Relaxed structures from a DFT study of a Si dangling bond (backed by two Ge and one O) near the interface of HfO2/SiO2 on Si0.75Ge0.25(001) strained to Si

They can include metastable forms and reference structures, such as a clean host or a free molecule. Learned potentials proposed many of the starting structures, and made any amorphous part.

A reaction's end (Ge22H5Hf33O131Si100, net moment 1 μB), relaxed in r2SCAN:
291
Lattice="10.8885 0 0 0 10.8885 0 1.0626 -0.3853 38.1647" pbc="T T T"
O 2.768 2.815 0.074
O 8.292 8.13 0.14
Si 4.02 3.857 0.217
Si 9.47 9.253 0.21
Si 1.568 1.749 0.326
Si 1.99 7.055 0.302
Si 4.055 9.387 0.295
Si 7.616 1.817 0.434
Si 7.185 6.972 0.4
Si 9.197 3.61 0.461
H 5.236 1.333 0.599
Si 5.588 2.592 1.475
Si 0.221 8.11 1.511
Si 8.515 0.047 1.639
Ge 2.799 0.057 1.557
Si 3.07 5.506 1.646
Ge 5.564 8.161 1.643
Ge 8.26 5.36 1.732
Ge 0.061 2.746 1.787
Si 4.214 1.377 3.009
Ge 1.546 4.217 3.006
Si 9.764 6.773 2.969
Si 1.495 9.504 2.974
Ge 6.987 9.621 2.963
Si 6.891 4.021 3.12
Si 4.326 6.79 3.13
Si 9.754 1.282 3.188
Ge 8.37 8.162 4.348
Si 5.581 0.036 4.386
Si 8.326 2.688 4.438
Ge 2.887 2.751 4.412
Si 0.172 5.5 4.437
Si 2.893 8.187 4.376
Si 5.639 5.428 4.506
Si 0.241 10.826 4.48
Si 1.551 1.356 5.827
Si 6.949 1.354 5.767
Si 4.239 4.105 5.812
Si 9.709 4.085 5.784
Si 1.539 6.846 5.76
Si 7.016 6.814 5.818
Si 4.26 9.537 5.779
Si 9.714 9.51 5.783
Ge 8.331 -0.009 7.148
Si 2.944 0.034 7.177
Ge 5.59 2.707 7.16
Si 11.064 2.722 7.176
Ge 2.88 5.482 7.175
Si 8.387 5.465 7.173
Ge 11.045 8.14 7.178
Si 5.633 8.177 7.169
Si 9.705 1.361 8.541
Ge 6.977 4.115 8.548
Si 4.27 1.361 8.599
Si 1.519 4.096 8.557
Si 4.291 6.816 8.558
Si 9.701 6.789 8.605
Si 6.984 9.52 8.568
Ge 1.545 9.559 8.551
Si 5.669 0.017 9.942
Si 11.012 -0.006 9.92
Si 2.925 2.785 9.91
Ge 8.332 2.694 9.961
Si 11.072 5.439 9.958
Si 5.608 5.461 9.953
Ge 2.938 8.171 9.967
Si 8.338 8.172 9.951
Si 1.53 1.387 11.142
Si 9.679 4.104 11.296
Si 1.538 6.798 11.336
Si 6.962 6.82 11.299
Si 4.35 9.555 11.299
Si 6.977 1.334 11.406
Si 4.287 4.105 11.366
Si 9.672 9.534 11.361
Ge 2.935 0.099 12.519
Ge 11.035 2.65 12.556
Si 2.954 5.525 12.712
Ge 8.31 5.465 12.705
Si 11.074 8.172 12.691
Si 8.315 -0.033 12.807
Si 5.638 2.722 12.773
Ge 5.66 8.182 12.758
Ge 1.542 4.062 13.895
Si 1.624 9.587 13.887
Si 4.265 1.321 14.087
Si 9.748 1.308 14.076
Si 9.722 6.839 14.087
Si 6.962 4.09 14.175
Si 4.215 6.901 14.195
Ge 7.013 9.514 14.36
Si 2.621 2.494 15.241
Si 10.898 5.202 15.242
Si 0.526 0.168 15.313
Si 8.692 2.956 15.333
Si 3.237 8.758 15.363
Si 5.032 10.407 15.412
Si 5.818 5.749 15.458
Si 8.233 7.823 15.636
O 1.548 1.369 15.756
O 9.797 4.091 15.81
O 7.043 6.74 15.897
H 0.78 5.813 16.346
O 3.057 3.297 16.583
O 8.165 2.178 16.672
O 11.169 10.236 16.72
H 5.269 -0.049 16.82
O 2.453 8.636 16.834
O 5.091 5.407 16.879
O 8.883 8.063 17.131
Si 1.257 9.352 17.691
O 6.473 3.558 18.042
Si 2.588 3.368 18.129
Si 7.85 2.712 18.168
O 1.062 3.962 18.239
O 10.021 5.895 18.165
Si 5.304 4.649 18.281
Si 9.772 7.484 18.368
O 11.203 8.238 18.391
O 2.681 1.887 18.744
O 9.222 3.452 18.662
O 3.821 4.205 18.803
Si 10.497 4.477 18.814
O 1.946 10.253 18.846
O 7.426 1.505 19.132
O 5.939 5.575 19.451
Si 2.06 0.747 19.688
O 8.989 7.725 19.797
O 0.562 1.276 20.052
O 6.662 10.066 20.142
Si 7.525 0.543 20.413
O 10.726 4.727 20.384
O 9.122 0.257 20.588
O 2.923 0.56 21.036
Si 6.385 5.186 20.962
Si 10.382 1.029 21.213
O 7.83 4.527 21.23
Si 9.193 7.985 21.389
Hf 5.997 8.795 21.473
O 5.285 4.151 21.592
O 6.384 6.657 21.668
O 10.366 8.947 21.738
O 7.075 1.204 21.808
O 3.25 5.749 21.819
Hf 9.713 4.457 21.989
O 4.145 8.223 22.036
O 10.024 2.412 22.059
O 9.321 6.575 22.243
O 7.855 8.568 22.219
O 2.853 3.132 22.321
Si 3.888 4.357 22.347
O 1.547 7.688 22.306
O 11.032 0.272 22.494
Si 3.011 7.177 22.525
O 5.386 10.273 22.735
Hf 3.149 1.024 22.945
O 11.291 4.806 23.301
Hf 0.69 9.227 23.279
O 2.581 9.946 23.447
Hf 7.58 6.632 23.494
Hf 6.577 0.841 23.696
O 4.903 1.952 23.741
O 1.588 1.804 23.886
O 3.838 4.593 24.004
O 6.468 5.001 23.973
Hf 10.433 1.531 24.116
O 8.858 4.857 24.108
O 8.407 1.974 24.164
O 3.344 7.2 24.2
O 5.877 7.609 24.196
Hf 1.844 3.819 24.327
Hf 4.435 9.186 24.283
O 11.461 7.821 24.814
Hf 10.429 6.026 24.888
O 8.73 7.447 24.944
O 10.635 10.592 24.889
O 6.22 10.138 25.049
Hf 5.037 5.915 25.138
O 3.716 0.328 25.211
Hf 7.5 3.599 25.166
O 11 3.065 25.413
O 1.38 5.472 25.619
O 6.58 1.663 25.704
Hf 4.542 2.19 25.877
O 2.716 3.002 26.052
O 5.586 4.004 26.084
Hf 2.155 7.309 26.163
O 3.715 8.763 26.185
O 6.7 6.263 26.475
O 3.759 6.016 26.661
O 8.602 9.762 26.678
O 9.792 5.988 26.762
Hf 6.817 -0.256 26.915
Hf 8.298 7.578 26.939
Hf 10.522 10.409 26.942
O 1.456 0.766 27.001
O 1.282 9.11 27.022
O 7.997 3.75 27.057
Hf 3.02 10.464 27.059
O 9.926 1.443 27.184
Hf 0.942 2.706 27.311
O 4.692 0.879 27.506
O 6.496 8.805 27.713
Hf 6.51 4.908 28.044
O 1.943 6.894 28.223
O 9.975 7.938 28.174
O 7.269 1.123 28.345
O 10.392 3.906 28.352
Hf 8.878 2.488 28.525
O 2.244 3.786 28.47
O 4.907 3.658 28.608
Hf 3.38 5.466 28.645
O 8.025 6.163 28.699
Hf 9.959 5.848 28.903
O 5.226 6.38 29
O 2.776 9.709 29.019
O 10.624 10.325 29.025
Hf 0.837 8.503 29.131
Hf 5.6 1.87 29.357
O 0.933 1.862 29.492
Hf 5.768 8.318 29.546
O 7.302 3.462 29.553
O 5.412 10.474 29.811
O 3.732 1.497 30.049
O 11.071 6.931 30.268
O 9.285 1.878 30.42
Hf 2.364 2.964 30.35
O 2.911 5.107 30.533
O 7.387 8.189 30.519
Hf 10.908 0.485 30.729
Hf 3.609 10.35 30.674
O 9.541 4.665 30.882
O 4.409 8.463 31.049
O 0.929 9.355 31.037
O 5.856 2.493 31.389
Hf 7.933 3.241 31.54
O 1.948 0.851 31.749
O 1.06 3.685 31.796
Si 10.583 4.504 32.097
Si 7.715 8.396 32.088
O 3.507 3.374 32.221
O 7.07 4.922 32.215
Hf 11.171 7.867 32.297
O 9.887 0.08 32.414
O 2.399 7.208 32.417
O 9.178 7.84 32.356
O 7.464 9.946 32.45
Hf 2.522 5.181 32.611
Si 4.834 2.588 32.662
O 7.817 1.702 32.773
O 11.241 5.81 32.77
O 6.505 7.583 32.906
O 3.206 9.828 32.851
O 4.26 1.105 33.03
Si 8.415 0.238 33.053
Si 2.745 0.467 33.139
O 4.725 5.938 33.093
Hf 4.057 7.95 33.129
O 9.763 3.589 33.198
Si 6.375 5.931 33.235
O 5.443 3.302 33.997
O 11.197 8.712 34.093
O 1.914 0.77 34.453
O 2.437 5.173 34.575
O 7.188 5.821 34.645
O 8.283 0.062 34.678
Si 9.997 3.445 34.856
O 3.404 7.588 34.973
O 11.518 2.887 35.197
O 8.806 2.518 35.399
O 9.649 4.919 35.405
O 9.25 7.466 35.395
O 3.495 2.504 35.474
Si 5.119 2.781 35.524
Si 10.753 8.123 35.52
Si 1.954 1.947 35.577
Si 8.486 6.053 35.606
Si 2.431 6.425 35.597
Si 7.838 1.247 35.677
O 6.228 1.571 35.667
O 11.81 6.952 35.877
O 5.423 3.78 36.776
O 10.809 9.187 36.78
O 1.829 1.26 37.039
O 2.844 5.858 37.069
O 7.87 5.961 37.106
O 5.823 9.547 37.086
O 8.196 0.745 37.171
H 6.536 10.188 37.2
H 10.793 3.702 37.336
O 3.992 7.927 37.993

A reaction's end (Ge22H5Hf33O131Si100, net moment 1 μB), relaxed in r2SCAN:
291
Lattice="10.8885 0 0 0 10.8885 0 1.0626 -0.3853 38.1647" pbc="T T T"
O 2.827 2.761 0.085
O 8.293 8.13 0.133
Si 4.036 3.855 0.224
Si 9.463 9.26 0.204
Si 1.57 1.756 0.328
Si 1.959 7.028 0.305
Si 4.045 9.384 0.279
Si 7.19 6.972 0.401
Si 7.493 1.799 0.493
Si 9.128 3.571 0.491
Ge 2.796 0.064 1.543
Si 0.219 8.124 1.511
Si 8.504 0.045 1.637
Si 5.663 2.767 1.61
Si 3.053 5.492 1.644
Ge 5.576 8.173 1.63
Ge 8.283 5.384 1.738
Ge 10.937 2.754 1.772
Si 4.281 1.369 2.938
Ge 1.542 4.202 3.006
Si 9.785 6.78 2.972
Si 1.5 9.507 2.973
Ge 7.005 9.612 2.969
Si 6.899 4.083 3.138
Si 4.313 6.796 3.113
Si 9.751 1.287 3.179
Si 5.597 0.035 4.375
Ge 2.916 2.726 4.362
Si 8.33 2.706 4.431
Si 0.185 5.501 4.441
Si 2.897 8.194 4.373
Ge 8.381 8.154 4.353
Si 5.634 5.465 4.517
Si 0.242 10.836 4.473
Si 1.573 1.359 5.808
Si 6.959 1.361 5.757
Si 4.241 4.097 5.789
Si 9.718 4.088 5.784
Si 1.55 6.848 5.76
Si 7.023 6.824 5.828
Si 4.27 9.542 5.771
Si 9.723 9.513 5.778
Ge 8.339 -0.002 7.141
Ge 5.596 2.712 7.149
Si 2.951 0.035 7.17
Si 11.082 2.725 7.163
Ge 2.89 5.475 7.165
Si 8.393 5.467 7.174
Ge 11.053 8.142 7.175
Si 5.64 8.188 7.17
Si 9.721 1.364 8.531
Ge 6.984 4.114 8.545
Si 4.3 6.813 8.55
Ge 1.554 9.561 8.547
Si 4.277 1.364 8.591
Si 1.527 4.098 8.553
Si 9.708 6.793 8.604
Si 6.993 9.529 8.566
Si 5.675 0.022 9.938
Si 11.021 -0.004 9.916
Si 2.933 2.787 9.906
Si 5.617 5.463 9.95
Si 8.345 8.177 9.948
Ge 8.343 2.694 9.954
Si 11.08 5.441 9.954
Ge 2.946 8.169 9.961
Si 1.538 1.39 11.139
Si 9.687 4.106 11.292
Si 1.546 6.799 11.332
Si 6.97 6.822 11.295
Si 4.357 9.555 11.294
Si 6.986 1.336 11.402
Si 4.294 4.107 11.363
Si 9.681 9.537 11.358
Ge 2.943 0.1 12.515
Ge 11.042 2.652 12.553
Si 2.962 5.526 12.71
Ge 8.318 5.467 12.702
Si 11.081 8.173 12.688
Si 8.321 -0.031 12.805
Si 5.646 2.724 12.769
Ge 5.667 8.183 12.757
Ge 1.549 4.064 13.893
Si 1.63 9.588 13.883
Si 4.272 1.323 14.084
Si 9.754 1.311 14.074
Si 9.73 6.841 14.085
Si 6.969 4.093 14.171
Si 4.221 6.902 14.195
Ge 7.02 9.515 14.358
Si 2.627 2.495 15.241
Si 10.905 5.204 15.242
Si 0.531 0.168 15.309
Si 8.697 2.959 15.331
Si 3.242 8.76 15.362
Si 5.038 10.409 15.409
Si 5.824 5.749 15.459
Si 8.24 7.824 15.636
O 1.555 1.368 15.75
O 9.802 4.094 15.806
O 7.05 6.741 15.893
H 0.786 5.814 16.346
O 3.057 3.297 16.584
O 8.164 2.183 16.667
O 11.172 10.235 16.714
H 5.276 -0.046 16.817
O 2.457 8.638 16.831
O 5.102 5.402 16.88
O 8.887 8.062 17.131
Si 1.26 9.353 17.689
Si 2.587 3.369 18.131
O 6.468 3.544 18.051
Si 7.851 2.707 18.168
O 1.061 3.963 18.239
O 10.024 5.896 18.166
Si 5.307 4.645 18.286
Si 9.775 7.484 18.371
O 11.206 8.239 18.388
O 2.679 1.889 18.746
O 9.22 3.454 18.658
O 3.82 4.209 18.802
Si 10.496 4.477 18.817
O 1.949 10.256 18.842
O 7.44 1.49 19.124
O 5.943 5.569 19.455
Si 2.059 0.747 19.69
O 8.993 7.725 19.799
O 0.559 1.272 20.053
O 6.664 10.061 20.142
Si 7.527 0.538 20.414
O 10.723 4.724 20.387
O 9.123 0.25 20.598
O 2.922 0.558 21.037
Si 6.386 5.18 20.969
Si 10.384 1.025 21.22
O 7.83 4.521 21.235
Si 9.193 7.982 21.393
Hf 5.997 8.791 21.476
O 5.283 4.147 21.598
O 6.385 6.652 21.673
O 10.367 8.943 21.742
O 7.071 1.206 21.804
O 3.25 5.744 21.823
Hf 9.713 4.454 21.997
O 4.146 8.218 22.039
O 10.025 2.408 22.064
O 9.319 6.572 22.246
O 7.855 8.565 22.222
O 2.85 3.129 22.325
O 1.548 7.685 22.308
Si 3.887 4.352 22.354
O 11.038 0.27 22.498
Si 3.011 7.172 22.529
O 5.388 10.269 22.734
Hf 3.144 1.021 22.949
O 11.289 4.803 23.308
Hf 0.69 9.221 23.284
O 2.581 9.942 23.448
Hf 7.58 6.629 23.501
Hf 6.576 0.842 23.694
O 4.899 1.948 23.739
O 1.587 1.801 23.895
O 3.838 4.587 24.011
O 6.469 4.998 23.982
Hf 10.431 1.53 24.123
O 8.857 4.853 24.113
O 8.405 1.973 24.166
O 3.345 7.194 24.202
O 5.878 7.605 24.203
Hf 1.841 3.817 24.336
Hf 4.436 9.183 24.285
O 11.457 7.815 24.817
Hf 10.426 6.019 24.9
O 10.629 10.589 24.892
O 8.726 7.439 24.957
O 6.222 10.138 25.046
Hf 5.038 5.911 25.147
O 3.716 0.324 25.211
Hf 7.497 3.596 25.177
O 10.997 3.063 25.42
O 1.379 5.468 25.626
O 6.576 1.663 25.702
Hf 4.537 2.19 25.875
O 2.713 3 26.061
O 5.581 3.999 26.093
Hf 2.155 7.305 26.166
O 3.711 8.762 26.181
O 6.697 6.26 26.493
O 3.761 6.015 26.668
O 8.599 9.749 26.691
O 9.787 5.982 26.774
Hf 6.817 -0.259 26.913
Hf 10.519 10.408 26.945
O 1.454 0.763 27.01
Hf 8.296 7.57 26.955
O 1.278 9.109 27.02
O 7.988 3.748 27.069
Hf 3.021 10.462 27.061
O 9.916 1.44 27.183
Hf 0.94 2.704 27.324
O 4.681 0.887 27.508
O 6.465 8.815 27.714
Hf 6.507 4.911 28.068
O 1.945 6.891 28.217
O 9.974 7.927 28.186
O 7.258 1.12 28.347
O 10.383 3.901 28.363
Hf 8.868 2.484 28.525
O 2.236 3.789 28.481
O 4.9 3.671 28.633
Hf 3.385 5.465 28.655
O 8.028 6.155 28.72
Hf 9.965 5.845 28.922
O 5.226 6.398 29.022
O 2.8 9.676 29.013
O 10.62 10.323 29.024
Hf 0.843 8.499 29.125
Hf 5.584 1.856 29.365
O 0.919 1.863 29.493
O 7.297 3.452 29.566
Hf 5.763 8.349 29.564
O 5.393 10.492 29.821
O 3.71 1.495 30.056
O 11.105 6.926 30.269
O 9.274 1.859 30.424
Hf 2.349 2.972 30.367
O 7.446 8.293 30.444
O 2.894 5.125 30.536
Hf 10.896 0.488 30.727
Hf 3.578 10.349 30.687
O 9.537 4.663 30.9
O 0.957 9.376 31.018
O 4.454 8.505 31.12
O 5.857 2.446 31.401
Hf 7.936 3.208 31.546
O 1.905 0.903 31.754
O 1.06 3.7 31.813
Si 7.778 8.376 32.022
Si 10.584 4.514 32.116
O 3.526 3.401 32.208
O 7.042 4.851 32.239
O 9.242 7.844 32.283
Hf 11.242 7.88 32.299
O 9.893 0.067 32.441
O 2.415 7.237 32.459
O 7.477 9.894 32.517
Hf 2.538 5.224 32.614
Si 4.822 2.576 32.66
O 7.819 1.672 32.791
O 11.242 5.823 32.782
O 6.593 7.508 32.78
O 3.091 9.831 32.818
O 4.219 1.101 33.028
Si 8.423 0.216 33.08
Si 2.696 0.475 33.134
O 4.729 5.985 33.133
O 9.755 3.587 33.21
Si 6.38 5.917 33.217
Hf 4.11 8.02 33.218
O 5.427 3.284 34.004
O 11.183 8.71 34.105
H 6.267 9.684 34.322
O 1.888 0.78 34.464
O 5.401 9.304 34.545
O 2.413 5.147 34.581
O 7.163 5.832 34.648
O 8.204 0.028 34.709
Si 9.962 3.429 34.867
O 3.34 7.577 35.018
O 11.483 2.884 35.225
O 8.776 2.48 35.394
O 9.604 4.898 35.423
O 9.218 7.465 35.391
O 3.467 2.522 35.49
Si 5.091 2.777 35.528
Si 10.729 8.109 35.519
H 5.279 9.329 35.506
Si 1.929 1.957 35.584
Si 8.46 6.049 35.608
Si 2.379 6.395 35.603
Si 7.786 1.231 35.712
O 6.169 1.538 35.674
O 11.753 6.912 35.886
O 5.431 3.769 36.783
O 10.802 9.182 36.774
O 1.831 1.264 37.048
O 2.791 5.83 37.081
O 7.844 5.971 37.112
O 8.114 0.761 37.213
H 10.691 3.623 37.34
O 3.981 7.893 38.008

A reaction's end (Ge22H5Hf33O131Si100, net moment 1 μB), relaxed in r2SCAN:
291
Lattice="10.8885 0 0 0 10.8885 0 1.0626 -0.3853 38.1647" pbc="T T T"
O 2.823 2.761 0.125
Si 4.014 9.336 0.112
Si 4.036 3.851 0.206
O 8.301 8.116 0.181
Si 9.465 9.25 0.204
Si 1.573 1.74 0.302
Si 1.923 6.978 0.283
Si 7.187 6.962 0.386
Si 7.504 1.796 0.46
Si 9.138 3.57 0.474
Ge 2.821 0.013 1.478
Si 0.217 8.107 1.517
Si 8.496 0.041 1.634
Si 5.668 2.754 1.594
Si 3.048 5.479 1.645
Ge 5.541 8.187 1.571
Ge 8.284 5.368 1.745
Ge 10.935 2.738 1.772
Si 4.272 1.34 2.891
Si 1.514 9.506 2.944
Ge 6.981 9.595 2.93
Ge 1.541 4.186 2.992
Si 9.78 6.77 2.962
Si 6.892 4.068 3.13
Si 4.316 6.808 3.08
Si 9.744 1.278 3.174
Ge 8.367 8.147 4.345
Si 5.588 0.024 4.362
Ge 2.919 2.702 4.35
Si 8.324 2.697 4.433
Si 0.176 5.482 4.441
Si 2.893 8.187 4.362
Si 5.626 5.465 4.497
Si 0.248 10.824 4.457
Si 6.952 1.346 5.745
Si 1.548 6.835 5.744
Si 1.57 1.346 5.797
Si 4.241 4.088 5.766
Si 9.712 4.076 5.783
Si 7.015 6.813 5.816
Si 4.265 9.533 5.76
Si 9.722 9.504 5.758
Ge 8.338 -0.016 7.137
Ge 5.593 2.704 7.144
Si 2.947 0.025 7.167
Si 11.081 2.714 7.162
Ge 2.886 5.46 7.16
Si 8.387 5.458 7.174
Ge 11.047 8.131 7.168
Si 5.636 8.18 7.165
Si 9.717 1.353 8.523
Si 1.524 4.087 8.549
Ge 6.979 4.104 8.54
Si 4.297 6.802 8.54
Ge 1.549 9.55 8.538
Si 4.273 1.357 8.585
Si 9.703 6.784 8.598
Si 6.99 9.517 8.562
Si 5.673 0.014 9.936
Si 11.017 -0.014 9.917
Si 2.929 2.778 9.908
Ge 8.34 2.684 9.958
Si 11.076 5.432 9.954
Si 5.613 5.453 9.952
Ge 2.942 8.158 9.959
Si 8.341 8.167 9.95
Si 1.533 1.379 11.137
Si 9.683 4.098 11.291
Si 1.543 6.79 11.331
Si 6.967 6.811 11.295
Si 4.355 9.544 11.289
Si 6.982 1.327 11.403
Si 4.29 4.098 11.364
Si 9.676 9.528 11.358
Ge 2.939 0.089 12.52
Ge 11.039 2.642 12.561
Si 2.958 5.519 12.713
Ge 8.313 5.455 12.712
Si 11.078 8.164 12.69
Si 8.318 -0.04 12.808
Si 5.644 2.717 12.774
Ge 5.665 8.175 12.761
Ge 1.545 4.059 13.895
Si 1.626 9.578 13.885
Si 4.268 1.316 14.085
Si 9.748 1.301 14.077
Si 9.727 6.832 14.087
Si 6.963 4.082 14.181
Si 4.217 6.897 14.197
Ge 7.018 9.507 14.361
Si 0.527 0.157 15.316
Si 2.623 2.493 15.25
Si 8.692 2.944 15.347
Si 10.903 5.197 15.251
Si 3.237 8.757 15.371
Si 5.038 10.406 15.413
Si 5.817 5.743 15.471
Si 8.243 7.816 15.646
O 1.549 1.362 15.738
O 9.799 4.083 15.796
O 7.049 6.734 15.881
H 0.787 5.808 16.349
O 3.049 3.295 16.587
O 8.167 2.166 16.679
O 11.173 10.227 16.715
H 5.282 -0.049 16.818
O 2.457 8.64 16.833
O 5.091 5.41 16.885
O 8.891 8.057 17.13
Si 1.26 9.353 17.705
O 6.47 3.553 18.015
Si 2.582 3.366 18.143
Si 7.846 2.708 18.181
O 1.059 3.966 18.236
O 10.023 5.892 18.158
Si 5.309 4.646 18.294
Si 9.774 7.479 18.383
O 11.208 8.23 18.383
O 9.221 3.455 18.649
O 2.673 1.883 18.744
O 3.822 4.204 18.8
Si 10.494 4.478 18.83
O 1.948 10.26 18.845
O 7.413 1.507 19.141
O 5.954 5.565 19.452
Si 2.059 0.749 19.709
O 8.991 7.731 19.797
O 0.558 1.273 20.06
O 6.656 10.07 20.152
Si 7.518 0.544 20.431
O 10.724 4.732 20.391
O 9.12 0.269 20.582
O 2.928 0.562 21.045
Si 6.397 5.193 20.977
Si 10.376 1.035 21.227
O 7.838 4.524 21.223
Si 9.197 7.996 21.396
Hf 5.994 8.807 21.505
O 5.287 4.164 21.596
O 6.402 6.669 21.664
O 10.382 8.952 21.719
O 7.075 1.207 21.823
O 3.249 5.753 21.82
Hf 9.715 4.464 22.016
O 4.138 8.225 21.986
O 10.024 2.422 22.061
O 9.321 6.583 22.24
O 7.869 8.585 22.228
O 2.866 3.133 22.325
O 1.547 7.693 22.307
Si 3.891 4.367 22.357
O 11.019 0.277 22.505
Si 3.015 7.188 22.519
O 5.375 10.288 22.754
Hf 3.159 1.032 22.967
O 11.297 4.812 23.307
Hf 0.691 9.23 23.285
O 2.581 9.949 23.448
Hf 7.59 6.654 23.51
Hf 6.582 0.849 23.723
O 4.909 1.964 23.756
O 1.59 1.809 23.889
O 3.84 4.609 24.01
O 6.476 5.022 23.971
Hf 10.436 1.538 24.14
O 8.864 4.866 24.108
O 8.41 1.984 24.169
O 3.357 7.223 24.192
O 5.88 7.635 24.18
Hf 1.848 3.827 24.343
Hf 4.43 9.207 24.311
O 11.462 7.826 24.816
Hf 10.432 6.029 24.91
O 10.639 10.597 24.895
O 8.737 7.454 24.96
Hf 5.044 5.931 25.141
O 6.22 10.149 25.07
O 3.716 0.333 25.212
Hf 7.496 3.61 25.175
O 11.008 3.078 25.422
O 1.39 5.482 25.623
O 6.584 1.677 25.714
Hf 4.546 2.2 25.897
O 2.722 3.011 26.061
O 5.583 4.016 26.078
Hf 2.157 7.319 26.172
O 3.718 8.773 26.198
O 6.703 6.272 26.477
O 3.766 6.034 26.66
O 8.602 9.768 26.689
O 9.804 5.997 26.779
Hf 6.812 -0.263 26.948
O 1.462 0.776 27.009
Hf 8.301 7.586 26.966
O 1.281 9.122 27.024
Hf 10.519 10.424 26.955
O 7.996 3.763 27.059
Hf 3.019 10.47 27.083
O 9.924 1.459 27.178
Hf 0.949 2.717 27.34
O 4.692 0.881 27.511
O 6.505 8.8 27.739
Hf 6.512 4.92 28.061
O 1.943 6.903 28.216
O 9.972 7.945 28.194
O 7.271 1.132 28.351
O 10.391 3.92 28.363
Hf 8.876 2.501 28.528
O 2.253 3.799 28.481
O 4.913 3.661 28.608
Hf 3.384 5.48 28.649
O 8.033 6.166 28.706
Hf 9.969 5.86 28.934
O 5.232 6.391 29.014
O 2.797 9.688 29.028
O 10.623 10.343 29.02
Hf 0.84 8.519 29.137
Hf 5.598 1.867 29.373
O 0.933 1.883 29.483
O 7.308 3.477 29.56
Hf 5.781 8.328 29.598
O 5.419 10.482 29.806
O 3.73 1.501 30.062
O 11.106 6.946 30.276
O 9.283 1.889 30.422
Hf 2.364 2.985 30.377
O 2.902 5.151 30.528
O 7.435 8.194 30.508
Hf 10.911 0.509 30.734
Hf 3.616 10.343 30.698
O 9.549 4.687 30.901
O 0.932 9.399 31.021
O 4.481 8.509 31.141
O 5.874 2.468 31.397
Hf 7.946 3.241 31.549
O 1.91 0.937 31.749
O 1.075 3.728 31.803
Si 10.603 4.538 32.114
Si 7.782 8.396 32.079
O 3.549 3.438 32.191
O 7.052 4.898 32.231
O 9.247 7.856 32.346
Hf 11.259 7.902 32.316
O 9.93 0.132 32.449
O 7.531 9.952 32.418
O 2.406 7.284 32.494
Si 4.828 2.596 32.649
Hf 2.572 5.293 32.606
O 7.836 1.711 32.796
O 11.247 5.846 32.786
O 3.081 9.846 32.791
O 6.592 7.564 32.889
O 4.22 1.126 33.016
Si 8.441 0.245 33.063
Si 2.706 0.486 33.121
O 4.738 6.004 33.148
O 9.771 3.606 33.206
Si 6.385 5.944 33.232
Hf 4.18 8.085 33.316
O 5.431 3.297 33.998
O 11.199 8.727 34.131
O 1.898 0.789 34.455
H 5.097 9.319 34.475
O 2.38 5.094 34.574
O 8.284 0.049 34.688
O 7.179 5.801 34.66
Si 9.971 3.431 34.857
O 3.343 7.501 35.05
O 11.488 2.883 35.237
O 8.785 2.501 35.41
O 9.633 4.902 35.431
O 9.225 7.464 35.421
O 3.485 2.514 35.511
Si 5.11 2.772 35.512
Si 10.738 8.101 35.522
Si 1.94 1.964 35.565
Si 8.476 6.04 35.599
Si 2.358 6.339 35.595
Si 7.809 1.219 35.684
O 6.205 1.566 35.679
O 11.748 6.898 35.908
H 5.422 9.38 36.004
O 5.423 3.772 36.783
O 10.81 9.17 36.792
O 5.754 9.512 36.937
O 1.827 1.273 37.041
O 2.739 5.749 37.09
O 7.866 5.941 37.115
O 8.155 0.759 37.194
H 10.724 3.65 37.344
O 3.937 7.836 37.995
